Relaxed surfaces of SrTi2Bi2O (P4/mmm)

Miller indices refer to the conventional cell with roughly a = 4.1 Å, c = 8.3 Å. A slab's termination, or an adsorbate's site, needn't be the most stable one. Unless it was free, the lattice is the bulk crystal's, which may come from another functional.

A (001) slab with OH added as an adsorbate (16 Bi, 1 H, 9 O, 8 Sr and 16 Ti atoms, net moment 0.3 μB), relaxed in RPBE with the first 26 atoms held:
50
Lattice="-8.3723 0 0 -4.1862 -8.1654 0 0 0 32.3605" pbc="T T F"
Sr -8.372 -4.079 7.637
Sr -4.186 -4.079 7.637
Bi -10.465 -6.412 8.49
Bi -6.279 -6.412 8.49
Bi -6.279 -1.745 8.488
Bi -2.093 -1.745 8.488
O -8.372 -4.076 10.463
O -4.186 -4.076 10.463
Ti -6.279 -4.066 10.584
Ti -2.093 -4.066 10.584
Ti -8.372 -6.137 10.691
Ti -4.186 -6.137 10.691
Ti -8.372 -2.02 10.69
Ti -4.186 -2.02 10.69
Ti -10.465 -8.151 10.828
O -8.372 -8.16 10.835
Ti -6.279 -8.151 10.828
O -4.186 -8.16 10.835
Bi -10.465 -5.97 12.875
Bi -6.279 -5.97 12.875
Bi -6.279 -2.186 12.873
Bi -2.093 -2.186 12.873
Sr -8.372 -8.164 14.665
Sr -4.186 -8.164 14.665
Sr -8.372 -4.082 15.18
Sr -4.186 -4.082 15.18
Bi -10.465 -6.271 16.967
Bi -6.279 -6.232 16.967
Bi -6.279 -1.898 16.972
Bi -2.093 -1.945 16.971
Ti -10.465 -4.228 19.063
O -8.372 -4.088 19.055
O -4.187 -4.088 19.055
Ti -6.279 -3.96 19.066
Ti -8.31 -6.129 19.165
Ti -4.249 -6.129 19.165
Ti -8.424 -2.044 19.167
Ti -4.135 -2.044 19.167
O -4.175 -0.004 19.225
O -0.012 -0.004 19.225
Ti -10.465 -8.161 19.261
Ti -2.093 -0.016 19.262
Bi -6.279 -5.854 21.321
Bi -2.093 -2.321 21.317
Bi -10.465 -6.012 21.372
Bi -6.279 -2.149 21.373
Sr -8.168 -8.164 22.803
Sr -4.39 -8.164 22.803
O -2.093 -0.03 24.327
H -2.093 -0.507 25.17

A (001) slab (16 Bi, 8 O, 8 Sr and 16 Ti atoms, net moment 0.2 μB), relaxed in RPBE with the first 26 atoms held:
48
Lattice="-8.3723 0 0 -4.1862 -8.1654 0 0 0 32.3605" pbc="T T F"
Sr -8.372 -4.079 7.637
Sr -4.186 -4.079 7.637
Bi -10.465 -6.412 8.49
Bi -6.279 -6.412 8.49
Bi -6.279 -1.745 8.488
Bi -2.093 -1.745 8.488
O -8.372 -4.076 10.463
O -4.186 -4.076 10.463
Ti -6.279 -4.066 10.584
Ti -2.093 -4.066 10.584
Ti -8.372 -6.137 10.691
Ti -4.186 -6.137 10.691
Ti -8.372 -2.02 10.69
Ti -4.186 -2.02 10.69
Ti -10.465 -8.151 10.828
O -8.372 -8.16 10.835
Ti -6.279 -8.151 10.828
O -4.186 -8.16 10.835
Bi -10.465 -5.97 12.875
Bi -6.279 -5.97 12.875
Bi -6.279 -2.186 12.873
Bi -2.093 -2.186 12.873
Sr -8.372 -8.164 14.665
Sr -4.186 -8.164 14.665
Sr -8.372 -4.082 15.18
Sr -4.186 -4.082 15.18
Bi -10.465 -6.317 16.964
Bi -6.279 -6.236 16.983
Bi -6.279 -1.939 16.988
Bi -2.093 -1.852 16.965
O -8.385 -4.088 19.026
Ti -6.279 -4.102 19.036
O -4.174 -4.088 19.026
Ti -2.093 -4.084 19.019
Ti -8.48 -6.11 19.169
Ti -4.079 -6.11 19.169
Ti -8.476 -2.064 19.166
Ti -4.082 -2.064 19.166
Ti -6.279 -7.962 19.278
Ti -6.279 -0.2 19.276
O -4.185 -0.004 19.398
O -0.001 -0.004 19.398
Bi -10.465 -5.833 21.39
Bi -6.279 -5.826 21.373
Bi -6.279 -2.351 21.365
Bi -2.093 -2.339 21.388
Sr -8.371 -0.006 22.219
Sr -4.187 -0.006 22.219
